Tetragonal BaCrNiAs2 from first principles

The starting structure is a guess, made by putting other elements into another crystal's structure, and relaxing or resizing it with learned potentials.

We optimised the atoms and lattice with plane-wave PBEsol in VASP, keeping the symmetry. We then ran TM (VASP) on the result. For comparison we relaxed it with the machine-learned potential SevenNet-0.

Computing times, on virtual CPUs of a shared AMD EPYC server
Method | k-points | One run
PBEsol (VASP) | 10×10×10 | not given
r2SCAN (VASP) | 10×10×10 | not given
TM (VASP) | 10×10×10 | not given
SevenNet-0 | n/a | under 1 s on 1 CPU
PBEsol+DMFT (w2dynamics) | 10×10×10 | 8.7 min on 8 CPUs
One run is the wall time to compute the 5-atom cell from scratch, at fixed geometry with those k-points, plus any analysis of its bands, orbitals and charges, which differs between methods. DMFT's k-points and times are for primitive cells, which can have fewer atoms, and one run covers its bands and all the iterations of its loop.

TM is Tao and Mo's meta-GGA, which comes from an expansion of the density matrix. The density of states is a broadened average over interpolated bands, and can be 20% or more from the value at the Fermi level itself. Bulk BaCrNiAs2 was computed with parallel spins. At its relaxed geometry under PBEsol, the lower of two antiparallel starts ends about 35 meV per magnetic atom higher, and no other order was tried.

Property | PBEsol | SevenNet-0 | TM
Formation energy (eV/atom) | −0.637 | −0.629 | n/a
Spin moment per atom (μB) | 0.38 | n/a | 0.40
Volume per atom (Å³) | 19.87 | 21.13 | n/a
Bulk modulus (GPa) | n/a | 61 | n/a
Density of states within 0.4 eV of E_F (states/eV per atom) | 0.59 | n/a | 0.48

It has no band gap in PBEsol, and the states at the Fermi level are mainly Cr d and Ni d. r2SCAN-L in the program VASP has no result, as it failed a test of convergence. Dynamical mean-field theory (PBEsol+DMFT in w2dynamics; U = 4.5 eV and J = 0.7 eV on Cr d; U = 8.5 eV and J = 0.93 eV on Ni d; a static U of 2 eV on As p) describes the paramagnet at 600 K. Such results depend on U and J, and some true Mott insulators stay metals. The paramagnet is a metal whose quasiparticles are damped, so its mass enhancement is rough. It has a mass enhancement of 3.2 and unscreened d moments of up to 1.8 μB.

At 0 K, SevenNet-0 finds no imaginary vibration in a supercell of 40 atoms.

The crystal is tetragonal (I-4m2). Its primitive cell in POSCAR format:
BaCrNiAs2
1.0
0 -3.9166 0
-3.9166 0 0
1.9583 -1.9583 -6.4768
Cr Ni As Ba
1 1 2 1
Direct
0.25 0.25 0.5
0.75 0.75 0.5
0.3545 0.6455 0.2911
0.6455 0.3545 0.7089
0 0 0